Relaxed point defects in Zn2AlO2N (Cmc21)

Each is one defect in a periodic cell, named by the atoms that it adds and removes. Nearby atoms may have rearranged, and its site needn't be the most stable one. Unless it was free, the lattice is the bulk crystal's, which may come from another functional.

O in place of one Zn atom (Al12N12O25Zn23, charge -3, atomic moments summing to 0.8 μB), loosely relaxed in r2SCAN:
72
Lattice="-9.4798 0 0 -4.7399 -8.3336 0 0 0 10.2434" pbc="T T T"
Zn -4.776 -6.27 0
Al -9.474 -3.768 0.018
Zn -7.952 -6.472 0.057
Zn -1.591 -0.954 0.06
Zn -7.805 -0.919 0.056
O -6.173 -1.827 0.168
N -6.312 -3.904 1.86
N -9.485 -3.832 1.893
N -3.149 -3.826 1.852
O -4.743 -6.328 2.043
O -7.891 -6.363 2.112
O -11.062 -6.302 2.052
Zn -6.208 -1.938 2.123
O -1.569 -0.873 2.061
O -7.938 -0.86 2.173
Al -7.88 -4.591 2.52
Al -4.737 -4.57 2.515
Zn -9.477 -1.982 2.549
Zn -3.147 -1.974 2.523
Zn -12.634 -7.338 2.603
Zn -9.496 -7.34 2.624
Al -11.057 -4.565 2.56
Zn -6.31 -7.375 2.685
O -4.723 -0.895 2.739
N -11.026 -4.472 4.433
N -7.889 -4.469 4.396
N -4.673 -4.463 4.387
O -12.61 -7.318 4.579
O -9.467 -1.983 4.597
O -3.017 -1.998 4.629
O -6.28 -7.392 4.669
O -9.432 -7.261 4.651
O -6.311 -1.973 4.934
Zn -4.645 -0.869 4.867
Al -6.29 -3.748 4.998
Zn -7.916 -0.859 5.021
Al -9.445 -3.723 5.125
Al -3.108 -3.713 5.12
Zn -11.023 -6.298 5.185
Zn -7.86 -6.265 5.246
Zn -4.708 -6.286 5.169
Zn -1.521 -0.919 5.273
N -6.208 -4.162 6.802
N -9.427 -3.82 6.997
N -3.103 -3.832 6.988
O -4.57 -0.821 6.962
O -7.945 -0.728 6.993
O -4.672 -6.361 7.192
O -11.007 -6.32 7.203
Zn -6.207 -1.778 7.15
O -1.49 -0.891 7.227
O -7.873 -6.302 7.252
Al -10.996 -4.566 7.696
Al -4.65 -4.614 7.684
Zn -9.305 -1.959 7.739
Zn -3.136 -1.949 7.742
Zn -12.573 -7.358 7.816
Zn -6.3 -7.364 7.786
Al -7.816 -4.481 7.81
Zn -9.414 -7.435 7.867
O -7.059 -2.852 8.382
N -4.747 -4.441 9.528
N -11.062 -4.494 9.562
N -7.949 -4.648 9.707
O -3.036 -2.014 9.681
O -12.677 -7.385 9.776
O -9.511 -7.445 9.772
O -6.281 -7.43 9.761
O -9.427 -1.994 9.786
Al -6.379 -3.569 10.091
Zn -11.008 -6.359 10.226
Al -3.162 -3.684 10.209

O in place of one Al atom (Al11N12O25Zn24, charge +1, atomic moments summing to 1.5 μB), loosely relaxed in r2SCAN:
72
Lattice="-9.4798 0 0 -4.7399 -8.3336 0 0 0 10.2434" pbc="T T T"
Zn -7.874 -0.941 0.029
Zn -1.541 -0.92 0.05
Zn -11.046 -6.444 0.065
Al -3.187 -3.664 0.069
Zn -4.706 -0.923 0.056
O -9.762 -4.007 0.23
N -9.674 -3.944 1.685
N -6.357 -3.831 1.831
N -3.231 -3.815 1.904
O -7.97 -6.348 2.01
O -4.781 -6.34 2.027
O -7.938 -0.944 2.021
O -4.767 -0.898 2.029
O -1.638 -0.916 2.034
O -11.133 -6.383 2.064
Al -7.906 -4.616 2.47
Zn -9.54 -1.979 2.457
Zn -6.338 -1.981 2.546
Zn -12.725 -7.441 2.635
Zn -6.359 -7.393 2.59
Al -11.225 -4.666 2.583
Al -4.793 -4.6 2.556
Zn -3.209 -1.967 2.614
Zn -9.531 -7.407 2.653
N -7.928 -4.464 4.34
N -11.062 -4.498 4.419
N -4.731 -4.495 4.421
O -9.487 -2.009 4.493
O -12.639 -7.419 4.603
O -9.503 -7.416 4.615
O -6.322 -7.418 4.555
O -6.314 -1.979 4.565
O -3.161 -1.992 4.629
Zn -7.9 -6.337 5.052
Zn -4.748 -6.347 5.118
Al -9.487 -3.726 5.086
Al -6.312 -3.725 5.057
Al -3.156 -3.737 5.136
Zn -7.916 -0.953 5.141
Zn -1.559 -0.933 5.147
Zn -11.07 -6.345 5.173
Zn -4.744 -0.936 5.194
N -6.265 -3.828 6.928
N -9.422 -3.812 6.973
N -3.082 -3.838 7.034
O -7.878 -6.35 7.077
O -7.858 -0.89 7.1
O -1.553 -0.897 7.103
O -11.032 -6.295 7.248
O -4.722 -6.337 7.154
O -4.716 -0.9 7.168
Al -7.838 -4.602 7.556
Zn -12.636 -7.403 7.745
Zn -9.444 -7.384 7.727
Zn -6.304 -7.402 7.733
Al -4.695 -4.588 7.65
Al -10.959 -4.547 7.692
Zn -9.441 -1.966 7.721
Zn -6.311 -1.983 7.654
Zn -3.119 -1.956 7.667
N -7.575 -4.668 9.403
N -4.654 -4.485 9.531
O -9.458 -1.718 9.61
O -12.609 -7.384 9.72
O -9.468 -7.411 9.714
O -6.317 -7.397 9.709
O -6.273 -1.973 9.7
O -3.13 -1.976 9.724
N -10.957 -4.473 9.789
Zn -7.895 -6.374 10.234
Zn -4.734 -6.346 10.226
Al -6.216 -3.694 10.22

O in place of one Al atom (Al11N12O25Zn24, charge -1), loosely relaxed in r2SCAN:
72
Lattice="-9.4798 0 0 -4.7399 -8.3336 0 0 0 10.2434" pbc="T T T"
Zn -11.072 -6.373 0.007
Al -3.15 -3.673 0.04
Zn -7.872 -0.961 0.027
Zn -4.706 -0.915 0.057
Zn -1.545 -0.914 0.051
O -9.612 -4.235 0.339
N -9.599 -3.937 1.811
N -6.331 -3.832 1.84
N -3.195 -3.817 1.897
O -7.948 -6.353 2.029
O -4.765 -6.333 2.022
O -7.915 -0.925 2.035
O -4.749 -0.899 2.042
O -11.126 -6.376 2.056
O -1.618 -0.903 2.051
Zn -9.518 -2.021 2.389
Al -7.906 -4.611 2.476
Al -4.766 -4.593 2.539
Zn -6.331 -1.987 2.536
Zn -12.708 -7.423 2.625
Zn -9.524 -7.389 2.624
Zn -6.349 -7.38 2.571
Al -11.162 -4.652 2.579
Zn -3.178 -1.974 2.596
N -11.063 -4.499 4.43
N -7.913 -4.466 4.351
N -4.731 -4.491 4.411
O -9.487 -2.006 4.502
O -12.645 -7.419 4.603
O -9.502 -7.419 4.598
O -6.317 -7.416 4.551
O -6.308 -1.972 4.562
O -3.158 -1.991 4.623
Zn -7.9 -6.331 5.059
Zn -4.75 -6.339 5.124
Al -9.479 -3.728 5.09
Al -6.315 -3.723 5.058
Al -3.156 -3.741 5.131
Zn -7.924 -0.959 5.14
Zn -11.069 -6.343 5.173
Zn -4.738 -0.933 5.193
Zn -1.549 -0.934 5.156
N -6.269 -3.818 6.91
N -9.441 -3.83 6.96
N -3.105 -3.841 7.011
O -7.902 -6.349 7.059
O -7.864 -0.897 7.096
O -1.565 -0.884 7.108
O -11.048 -6.317 7.207
O -4.741 -6.334 7.156
O -4.718 -0.897 7.163
Al -7.841 -4.596 7.627
Zn -9.452 -7.375 7.742
Al -10.981 -4.561 7.728
Al -4.716 -4.578 7.67
Zn -6.318 -1.991 7.667
Zn -3.117 -1.969 7.676
Zn -12.649 -7.41 7.754
Zn -6.344 -7.383 7.768
Zn -9.453 -2.012 7.759
N -7.584 -4.615 9.396
N -4.647 -4.466 9.539
O -9.464 -1.674 9.613
O -12.635 -7.404 9.722
O -9.489 -7.415 9.718
O -6.354 -7.395 9.73
N -11.101 -4.519 9.657
O -6.255 -1.971 9.709
O -3.142 -1.957 9.726
Zn -7.953 -6.267 10.213
Zn -4.765 -6.333 10.19
Al -6.265 -3.732 10.195

O in place of one Al atom (Al11N12O25Zn24, charge -3), loosely relaxed in r2SCAN:
72
Lattice="-9.4798 0 0 -4.7399 -8.3336 0 0 0 10.2434" pbc="T T T"
Al -3.102 -3.741 0.028
Zn -7.896 -1.002 0.041
Zn -1.526 -1.017 0.028
Zn -4.684 -0.986 0.077
O -10.691 -3.904 0.323
N -6.315 -3.837 1.856
N -3.253 -3.813 1.904
O -11.044 -6.304 1.958
O -7.934 -6.317 2.042
O -4.754 -6.335 2.045
O -1.609 -0.882 2.019
O -7.828 -0.821 2.026
O -4.737 -0.876 2.057
Al -11.021 -4.496 2.355
Zn -6.319 -1.995 2.538
Zn -9.44 -1.863 2.472
Zn -6.353 -7.37 2.564
Zn -12.616 -7.31 2.614
Zn -9.506 -7.348 2.623
Al -7.85 -4.583 2.604
Al -4.766 -4.591 2.564
N -9.407 -3.721 2.609
Zn -3.157 -1.985 2.559
N -11.154 -4.583 4.371
N -4.739 -4.524 4.431
O -6.299 -7.47 4.544
N -7.759 -4.602 4.483
O -9.483 -7.465 4.597
O -12.646 -7.447 4.582
O -6.285 -2.017 4.58
O -3.146 -2.014 4.594
O -9.447 -1.92 4.626
Al -9.468 -3.772 4.721
Zn -11.065 -6.352 5.108
Zn -7.87 -6.406 5.133
Zn -4.75 -6.369 5.122
Al -6.28 -3.765 5.135
Al -3.155 -3.785 5.08
Zn -7.864 -0.961 5.18
Zn -4.716 -0.975 5.19
Zn -1.549 -0.968 5.185
N -9.452 -3.877 6.807
N -3.152 -3.864 6.952
N -6.268 -3.825 6.979
O -11.067 -6.386 7.138
O -7.898 -6.394 7.126
O -7.829 -0.904 7.121
O -1.604 -0.893 7.129
O -4.755 -6.358 7.171
O -4.722 -0.925 7.158
Al -10.996 -4.595 7.562
Al -7.891 -4.599 7.627
Zn -9.455 -2.095 7.644
Zn -9.475 -7.402 7.745
Al -4.72 -4.596 7.701
Zn -6.316 -2.008 7.721
Zn -3.128 -2.025 7.667
Zn -12.664 -7.427 7.774
Zn -6.339 -7.416 7.84
N -11.245 -4.722 9.407
N -7.732 -4.56 9.418
O -9.442 -1.599 9.459
N -4.702 -4.475 9.566
O -9.445 -7.491 9.717
O -12.664 -7.44 9.733
O -6.267 -1.989 9.747
O -3.148 -2.011 9.685
O -6.371 -7.42 9.797
Zn -11.042 -6.458 10.184
Zn -4.767 -6.339 10.217
Zn -7.969 -6.232 10.222
Al -6.33 -3.772 10.202

O in place of one Al atom (Al11N12O25Zn24, charge +2, atomic moments summing to 0.7 μB), loosely relaxed in r2SCAN:
72
Lattice="-9.4798 0 0 -4.7399 -8.3336 0 0 0 10.2434" pbc="T T T"
Zn -7.862 -0.954 0.011
Zn -1.559 -0.94 0.038
Zn -11.055 -6.475 0.064
Al -3.201 -3.67 0.066
Zn -4.71 -0.922 0.054
O -9.771 -4.005 0.231
N -9.696 -3.994 1.595
N -6.345 -3.822 1.827
N -3.235 -3.811 1.897
O -7.981 -6.331 2
O -4.784 -6.342 2.029
O -7.913 -0.927 2
O -4.759 -0.889 2.024
O -1.64 -0.917 2.019
O -11.126 -6.378 2.051
Al -7.874 -4.61 2.474
Zn -12.716 -7.422 2.647
Zn -6.373 -7.384 2.589
Al -11.247 -4.67 2.581
Al -4.792 -4.601 2.562
Zn -6.32 -1.975 2.552
Zn -3.216 -1.968 2.618
Zn -9.517 -1.817 2.563
Zn -9.526 -7.405 2.666
N -7.926 -4.458 4.33
N -11.053 -4.49 4.407
N -4.733 -4.492 4.425
O -6.325 -7.423 4.549
O -9.481 -1.99 4.525
O -12.639 -7.422 4.609
O -9.502 -7.411 4.619
O -6.312 -1.975 4.567
O -3.154 -1.988 4.628
Zn -7.9 -6.334 5.05
Zn -4.752 -6.346 5.116
Al -9.48 -3.723 5.079
Al -6.314 -3.721 5.062
Al -3.155 -3.734 5.129
Zn -11.069 -6.341 5.168
Zn -7.885 -0.942 5.185
Zn -4.739 -0.932 5.191
Zn -1.578 -0.92 5.189
N -6.264 -3.833 6.932
N -9.425 -3.818 6.967
N -3.083 -3.841 7.027
O -7.877 -6.354 7.074
O -7.866 -0.898 7.141
O -1.548 -0.907 7.142
O -11.034 -6.297 7.246
O -4.725 -6.34 7.152
O -4.718 -0.903 7.165
Al -7.836 -4.608 7.549
Al -4.693 -4.593 7.647
Zn -12.637 -7.393 7.739
Zn -9.444 -7.387 7.708
Zn -6.305 -7.395 7.728
Al -10.965 -4.552 7.676
Zn -9.441 -1.982 7.709
Zn -6.3 -1.991 7.654
Zn -3.135 -1.966 7.664
N -7.584 -4.679 9.401
N -4.659 -4.497 9.531
O -9.466 -1.757 9.615
O -12.629 -7.403 9.72
O -9.472 -7.407 9.701
O -6.311 -7.421 9.714
O -6.273 -1.983 9.698
O -3.137 -1.987 9.721
N -10.943 -4.469 9.781
Zn -7.893 -6.392 10.227
Zn -4.737 -6.347 10.231
Al -6.22 -3.703 10.217

O in place of one Al atom (Al11N12O25Zn24, charge -2, atomic moments summing to 0.8 μB), loosely relaxed in r2SCAN:
72
Lattice="-9.4798 0 0 -4.7399 -8.3336 0 0 0 10.2434" pbc="T T T"
Al -3.117 -3.714 0.026
Zn -1.56 -0.995 0.037
Zn -10.992 -6.368 0.055
Zn -7.845 -0.938 0.07
Zn -4.72 -0.947 0.057
N -6.302 -3.853 1.856
N -3.177 -3.869 1.897
O -7.91 -6.362 2.048
O -4.749 -6.354 2.034
O -4.728 -0.914 2.043
O -1.589 -0.928 2.033
O -11.06 -6.348 2.065
N -9.48 -3.859 2.139
O -7.866 -0.896 2.057
Al -7.877 -4.609 2.524
Al -4.747 -4.616 2.544
Zn -9.467 -1.995 2.462
Zn -6.309 -2.014 2.539
Zn -3.149 -2.012 2.547
Zn -12.66 -7.382 2.615
Zn -9.476 -7.398 2.622
Zn -6.327 -7.41 2.561
Al -11.071 -4.595 2.577
N -7.86 -4.533 4.418
N -4.735 -4.536 4.419
N -11.074 -4.534 4.463
O -9.48 -7.459 4.598
O -6.305 -7.456 4.551
O -12.656 -7.443 4.587
O -9.458 -2 4.574
O -6.28 -2.016 4.569
O -3.146 -2.024 4.585
Al -9.455 -3.759 5.044
Zn -11.069 -6.387 5.117
Zn -7.878 -6.377 5.109
Al -6.301 -3.764 5.094
Al -3.168 -3.772 5.104
Zn -7.876 -0.972 5.141
Zn -4.754 -6.374 5.163
Zn -4.714 -0.972 5.19
Zn -1.547 -0.966 5.167
N -9.455 -3.871 6.927
N -6.282 -3.852 6.944
N -3.154 -3.871 6.967
O -11.079 -6.392 7.145
O -7.898 -6.388 7.111
O -7.837 -0.919 7.079
O -1.604 -0.922 7.106
O -4.745 -6.372 7.197
O -4.73 -0.926 7.155
Al -11.023 -4.628 7.578
Zn -9.473 -7.404 7.745
Al -7.868 -4.621 7.669
Al -4.733 -4.605 7.703
Zn -9.447 -2.074 7.727
Zn -6.325 -2.022 7.686
Zn -3.141 -2.018 7.669
Zn -12.67 -7.474 7.825
Zn -6.334 -7.448 7.833
N -11.191 -4.646 9.442
N -7.73 -4.554 9.446
O -9.419 -1.306 9.421
N -4.692 -4.467 9.567
O -9.467 -7.449 9.72
O -6.278 -1.988 9.726
O -3.191 -1.982 9.692
O -12.577 -7.354 9.778
O -6.386 -7.397 9.79
Zn -4.762 -6.347 10.201
Zn -7.958 -6.237 10.224
Al -6.322 -3.764 10.202
O -10.625 -3.565 10.208

N in place of one Zn atom (Al12N13O24Zn23, charge +1), loosely relaxed in r2SCAN:
72
Lattice="-9.4798 0 0 -4.7399 -8.3336 0 0 0 10.2434" pbc="T T T"
Zn -7.918 -0.893 0.01
Zn -1.538 -0.897 0
Al -2.945 -3.658 0.128
Al -6.541 -3.649 0.138
Zn -4.73 -0.904 0.06
N -9.476 -3.841 1.855
N -6.304 -3.842 1.938
N -3.173 -3.837 1.935
O -11.061 -6.333 2.029
O -7.922 -6.336 2.031
O -7.901 -0.924 1.984
O -4.74 -0.895 2.029
O -1.57 -0.925 1.979
Zn -12.634 -7.408 2.543
Zn -6.351 -7.412 2.546
O -4.753 -6.319 2.456
Zn -9.478 -1.983 2.549
Zn -9.495 -7.385 2.631
Al -11.034 -4.611 2.568
Al -7.924 -4.615 2.573
Zn -6.323 -1.937 2.558
Zn -3.154 -1.934 2.554
Al -4.736 -4.578 2.695
N -11.035 -4.489 4.421
N -7.916 -4.493 4.425
O -12.565 -7.461 4.553
O -6.397 -7.47 4.557
O -9.483 -7.417 4.596
O -9.466 -1.994 4.587
O -6.317 -1.955 4.573
O -3.15 -1.953 4.57
N -4.737 -4.452 4.653
Zn -4.742 -6.499 4.844
Zn -7.905 -6.351 5.124
Zn -11.055 -6.345 5.122
Al -9.476 -3.734 5.124
Al -6.412 -3.663 5.085
Al -3.061 -3.662 5.083
Zn -7.903 -0.929 5.188
Zn -4.735 -0.916 5.188
Zn -1.555 -0.941 5.188
Al -4.739 -4.652 6.826
O -4.751 -6.398 6.997
N -9.476 -3.843 6.997
N -6.355 -3.821 6.967
N -3.124 -3.819 6.965
O -11.068 -6.329 7.145
O -7.918 -6.333 7.145
O -7.896 -0.921 7.152
O -4.741 -0.907 7.164
O -1.579 -0.93 7.15
Zn -12.671 -7.38 7.718
Zn -9.496 -7.383 7.749
Zn -6.319 -7.388 7.705
Al -11.053 -4.6 7.664
Al -7.902 -4.605 7.668
Zn -9.477 -1.986 7.667
Zn -6.315 -1.978 7.678
Zn -3.167 -1.978 7.679
N -11.048 -4.502 9.549
O -12.494 -7.471 9.624
O -6.475 -7.482 9.608
N -7.902 -4.507 9.554
O -9.482 -7.419 9.716
O -6.261 -2.051 9.727
O -9.463 -2.009 9.712
O -3.201 -2.049 9.726
N -4.671 -4.891 9.845
Zn -11.06 -6.367 10.239
Zn -7.892 -6.375 10.24
N -4.728 -5.998 10.164
Al -9.477 -3.744 10.23

N in place of one Zn atom (Al12N13O24Zn23, charge +3), loosely relaxed in r2SCAN:
72
Lattice="-9.4798 0 0 -4.7399 -8.3336 0 0 0 10.2434" pbc="T T T"
Al -6.39 -3.814 0.046
Al -3.088 -3.826 0.041
Zn -10.917 -6.283 0.07
Zn -7.986 -6.279 0.066
Zn -7.858 -1.2 0.122
Zn -1.599 -1.184 0.117
Zn -4.72 -0.978 0.114
N -6.316 -3.855 1.886
N -3.165 -3.863 1.881
N -9.484 -3.821 1.85
O -11.052 -6.359 2.023
O -7.927 -6.354 2.026
O -7.887 -0.891 1.99
O -1.591 -0.889 1.987
O -4.739 -0.923 2.056
O -4.753 -6.346 2.323
Zn -12.647 -7.387 2.619
Zn -6.339 -7.388 2.622
Al -11.049 -4.602 2.562
Al -7.915 -4.599 2.558
Al -4.74 -4.602 2.611
Zn -9.482 -1.976 2.595
Zn -6.313 -1.992 2.582
Zn -3.164 -1.996 2.573
Zn -9.487 -7.422 2.666
N -11.045 -4.493 4.422
N -7.906 -4.491 4.418
N -4.741 -4.446 4.52
O -12.593 -7.452 4.643
O -6.368 -7.458 4.646
O -9.478 -7.429 4.624
O -9.464 -1.983 4.61
O -6.314 -1.973 4.596
O -3.129 -1.972 4.591
Zn -4.741 -6.392 4.852
Zn -11.035 -6.335 5.104
Zn -7.923 -6.332 5.102
Al -9.475 -3.742 5.106
Al -6.362 -3.707 5.083
Al -3.116 -3.709 5.075
Zn -7.879 -0.96 5.188
Zn -1.562 -0.964 5.203
Zn -4.721 -0.944 5.179
O -4.75 -6.365 7.043
N -9.485 -3.838 6.981
N -6.355 -3.828 6.981
N -3.126 -3.831 6.974
O -11.055 -6.346 7.192
O -7.924 -6.338 7.192
Al -4.74 -4.619 7.153
O -7.888 -0.905 7.23
O -4.736 -0.913 7.165
O -1.587 -0.905 7.245
Zn -12.647 -7.371 7.449
Zn -6.336 -7.371 7.441
Zn -9.477 -1.998 7.641
Zn -9.487 -7.414 7.738
Al -11.045 -4.596 7.662
Al -7.921 -4.588 7.661
Zn -6.294 -1.989 7.662
Zn -3.185 -1.996 7.663
N -11.037 -4.511 9.538
N -7.918 -4.497 9.536
O -9.458 -7.465 9.74
O -13.143 -6.859 9.741
O -5.851 -6.86 9.744
N -4.749 -4.858 9.717
O -6.244 -2.098 9.714
O -3.209 -2.104 9.712
O -9.471 -1.984 9.686
N -4.751 -6.158 9.778
Al -9.479 -3.741 10.227

N in place of one Zn atom (Al12N13O24Zn23, charge -1), loosely relaxed in r2SCAN:
72
Lattice="-9.4798 0 0 -4.7399 -8.3336 0 0 0 10.2434" pbc="T T T"
Al -9.48 -3.737 0.017
Al -2.951 -3.767 0.092
Al -6.53 -3.739 0.083
Zn -4.738 -0.964 0.052
Zn -7.914 -0.93 0.06
Zn -1.584 -0.945 0.058
N -3.151 -3.856 1.912
N -9.483 -3.841 1.891
N -6.337 -3.848 1.906
O -11.044 -6.347 2.05
O -7.931 -6.346 2.047
O -1.588 -0.953 2.043
O -7.898 -0.941 2.044
O -4.738 -0.927 2.037
O -4.757 -6.344 2.214
Zn -12.667 -7.39 2.515
Zn -6.315 -7.405 2.512
Zn -9.486 -7.412 2.626
Al -11.045 -4.62 2.583
Al -7.919 -4.62 2.578
Al -4.746 -4.626 2.562
Zn -9.48 -1.991 2.586
Zn -6.32 -1.984 2.575
Zn -3.164 -1.993 2.583
N -11.059 -4.506 4.441
N -7.912 -4.504 4.437
N -4.745 -4.474 4.44
O -12.611 -7.453 4.538
O -6.365 -7.462 4.536
O -9.484 -7.444 4.606
O -9.475 -2.003 4.619
O -6.318 -1.985 4.597
O -3.155 -1.992 4.606
Zn -4.751 -6.401 4.96
Zn -11.076 -6.368 5.124
Zn -7.892 -6.366 5.124
Al -9.486 -3.753 5.128
Al -6.333 -3.736 5.088
Al -3.159 -3.741 5.097
Zn -7.9 -0.926 5.19
Zn -4.735 -0.95 5.203
Zn -1.573 -0.933 5.193
N -6.335 -3.858 6.944
O -4.762 -6.468 6.992
N -9.49 -3.858 6.99
N -3.171 -3.864 6.958
O -11.082 -6.359 7.154
O -7.913 -6.358 7.157
O -7.907 -0.928 7.159
O -4.755 -0.925 7.179
O -1.603 -0.939 7.162
Al -4.755 -4.755 7.481
Al -11.071 -4.618 7.679
Al -7.906 -4.614 7.678
Zn -9.492 -2.004 7.681
Zn -6.338 -2.022 7.674
Zn -3.181 -2.026 7.677
Zn -12.693 -7.392 7.827
Zn -9.501 -7.396 7.765
Zn -6.308 -7.403 7.82
N -5.359 -4.804 9.336
N -4.097 -4.873 9.35
N -10.964 -4.513 9.551
N -7.991 -4.509 9.553
O -12.501 -7.508 9.712
O -9.473 -7.458 9.732
O -6.445 -7.513 9.713
O -6.304 -2.066 9.732
O -3.186 -2.092 9.736
O -9.48 -2.002 9.735
Zn -11.07 -6.372 10.232
Zn -7.873 -6.369 10.231

N in place of one Zn atom (Al12N13O24Zn23, charge -3), loosely relaxed in r2SCAN:
72
Lattice="-9.4798 0 0 -4.7399 -8.3336 0 0 0 10.2434" pbc="T T T"
Zn -4.755 -6.348 0.049
N -10.047 -7.751 0.195
Zn -6.944 -0.591 0.157
N -6.339 -3.867 1.841
N -9.495 -3.858 1.865
N -3.177 -3.843 1.861
O -7.895 -6.354 2.01
O -7.805 -0.876 2.01
O -1.554 -0.911 2.018
Zn -9.538 -7.518 2.083
O -4.781 -6.341 2.092
O -11.159 -6.296 2.194
Zn -9.403 -1.957 2.419
Al -7.92 -4.622 2.529
Al -4.752 -4.585 2.546
Zn -3.132 -1.992 2.527
Zn -6.369 -7.419 2.625
Al -11.081 -4.572 2.584
Zn -6.296 -2.036 2.558
Zn -12.678 -7.398 2.654
O -4.721 -0.954 2.774
N -7.914 -4.51 4.403
N -4.745 -4.476 4.424
N -11.07 -4.468 4.453
O -9.462 -1.997 4.534
O -12.677 -7.426 4.632
O -6.308 -7.443 4.602
O -6.413 -2.059 4.623
O -3.056 -2.035 4.625
O -9.496 -7.361 4.861
Zn -4.73 -0.951 4.887
Zn -7.905 -6.352 5.095
Zn -11.072 -6.332 5.089
Zn -4.754 -6.328 5.126
Al -6.347 -3.77 5.117
Al -9.482 -3.729 5.099
Al -3.16 -3.732 5.144
Zn -1.548 -0.966 5.207
Zn -7.908 -0.949 5.183
O -4.771 -1.017 6.931
N -6.338 -3.905 6.972
N -3.188 -3.853 7.004
N -9.481 -3.84 6.979
O -7.872 -6.356 7.144
O -4.757 -6.357 7.146
O -7.926 -0.902 7.134
O -11.101 -6.339 7.189
O -1.579 -0.928 7.168
Zn -9.505 -7.492 7.477
Zn -6.312 -2.007 7.626
Al -11.077 -4.586 7.665
Al -7.915 -4.628 7.671
Al -4.756 -4.615 7.684
Zn -12.667 -7.415 7.79
Zn -6.33 -7.419 7.767
Zn -9.46 -1.988 7.791
Zn -3.253 -1.951 7.756
O -9.017 -7.777 9.361
N -7.942 -4.577 9.547
N -11.085 -4.456 9.531
O -6.429 -2.165 9.542
N -4.76 -4.529 9.554
O -12.731 -7.378 9.719
O -6.253 -7.446 9.73
O -9.501 -2.029 9.741
O -3.112 -2.04 9.699
Zn -7.884 -6.422 10.16
Zn -11.133 -6.215 10.23
Al -6.357 -3.767 10.191
Al -9.489 -3.731 10.221
Al -3.197 -3.702 10.217
Zn -1.602 -0.985 10.236

N in place of one Zn atom (Al12N13O24Zn23, charge +2, atomic moments summing to 0.8 μB), loosely relaxed in r2SCAN:
72
Lattice="-9.4798 0 0 -4.7399 -8.3336 0 0 0 10.2434" pbc="T T T"
Zn -7.955 -6.29 0.048
Al -6.357 -3.827 0.009
Al -3.116 -3.826 0.011
Zn -10.998 -6.293 0.051
Zn -7.864 -1.171 0.114
Zn -1.586 -1.142 0.107
Zn -4.72 -0.967 0.113
N -6.313 -3.861 1.852
N -3.17 -3.861 1.854
N -9.481 -3.828 1.852
O -11.058 -6.359 2.019
O -7.922 -6.355 2.017
O -7.883 -0.903 1.992
O -1.594 -0.896 1.99
O -4.738 -0.926 2.061
O -4.751 -6.36 2.266
Al -11.06 -4.599 2.547
Zn -12.659 -7.392 2.618
Zn -6.326 -7.387 2.622
Al -7.9 -4.598 2.551
Al -4.742 -4.619 2.573
Zn -9.482 -1.982 2.595
Zn -6.31 -2.013 2.587
Zn -3.165 -2.011 2.586
Zn -9.489 -7.414 2.652
N -11.061 -4.492 4.415
N -7.898 -4.49 4.419
N -4.735 -4.436 4.442
O -12.608 -7.45 4.619
O -6.352 -7.451 4.621
O -9.479 -7.428 4.615
O -9.466 -1.976 4.613
O -6.319 -1.98 4.61
O -3.128 -1.979 4.61
Zn -4.74 -6.347 4.935
Zn -11.053 -6.341 5.101
Zn -7.905 -6.341 5.103
Al -9.48 -3.742 5.091
Al -6.324 -3.731 5.1
Al -3.149 -3.729 5.104
Zn -7.88 -0.943 5.212
Zn -4.723 -0.944 5.181
Zn -1.566 -0.941 5.222
O -4.749 -6.341 7.01
N -9.48 -3.835 6.968
N -6.33 -3.838 6.991
N -3.153 -3.839 6.995
O -11.062 -6.347 7.18
O -7.917 -6.344 7.182
O -7.887 -0.887 7.241
O -4.736 -0.907 7.169
O -1.586 -0.882 7.251
Al -4.741 -4.632 7.493
Zn -12.678 -7.348 7.574
Zn -6.3 -7.341 7.585
Al -11.047 -4.593 7.648
Zn -9.478 -1.993 7.635
Zn -9.49 -7.402 7.735
Al -7.912 -4.59 7.651
Zn -6.3 -1.992 7.658
Zn -3.175 -1.992 7.661
N -4.738 -4.824 9.524
N -11.042 -4.504 9.526
N -7.917 -4.498 9.528
O -13.094 -6.924 9.643
O -9.477 -7.448 9.743
O -5.876 -6.927 9.652
O -6.246 -2.084 9.715
O -3.199 -2.08 9.715
O -9.471 -1.989 9.687
N -4.739 -6.197 9.867
Al -9.48 -3.751 10.225
